Computed properties of Na2In2AsP (P-1)

This crystal was modelled from NaInP (C2/m; itself a constructed crystal) by replacing 50% of the P by As in an ordered pattern.

HSE06: hybrid DFT (our DFT code), gave the structure
r2SCAN: meta-GGA DFT (our DFT code), relaxed for itself
SevenNet-l3i5: machine-learned potential, relaxed for itself

Computing times, on virtual CPUs of a shared AMD EPYC server
Method | k-points | One run
HSE06 (our DFT code) | 3×2×2 | 73 s on 1 CPU
r2SCAN (our DFT code) | 5×4×4 | 2.1 min on 1 CPU
r2SCAN+D3(BJ) (VASP) | 5×4×4 | not given
r2SCANh (VASP) | 3×2×2 | not given
SevenNet-l3i5 | n/a | under 1 s on 1 CPU
One run is the wall time to compute the 12-atom cell from scratch, at fixed geometry with those k-points, plus any analysis of its bands, orbitals and charges, which differs between methods. Semilocal runs correct the energies, forces and stresses of HSE06 (our DFT code) for a coarse k-mesh, and a single run's time leaves them out.

The formation energy's elemental references include orthorhombic P. The HSE06 k-mesh is coarse, which can put its gap about 0.05 eV off.

Property | HSE06 | r2SCAN | SevenNet-l3i5
Band gap (eV) | 0.88 | 0.70 | n/a
Formation energy (eV/atom) | −0.409 | −0.472 | −0.351
Volume per atom (Å³) | 26.15 | 26.05 | 27.11
Bulk modulus (GPa) | 33 | 33 | 24
Harmonic-mean hole mass (m_e) | n/a | 0.52 | n/a
Shear modulus (GPa) | 16 | 16 | 11

In HSE06 the gap is indirect. LDA in the program VASP disagrees on the band gap, giving 0.21 eV. Local-orbital LDA in the program SIESTA disagrees on the band gap, giving 0.23 eV. r2SCAN-L in the program VASP has no result, as it failed a test of convergence.

At 0 K, PBEsol in our DFT code finds no imaginary vibration at the zone centre.

The crystal is triclinic (P-1). Its primitive cell in extended XYZ format, in Å:
12
Lattice="-5.1746 2.0828 -0.0054 5.1788 6.2588 0.0165 -3.7376 -2.0967 -7.2783" pbc="T T T"
Na -2.966 6.231 -4.812
Na -2.904 2.088 -4.696
Na -0.767 0.014 -2.455
Na -0.83 4.157 -2.571
As 2.177 4.174 -1.845
As -5.911 2.071 -5.422
P -2.912 2.084 -1.767
P -0.821 4.16 -5.501
In -5.061 -0.054 -6.841
In -5.087 4.199 -6.841
In 1.328 6.299 -0.426
In 1.354 2.046 -0.426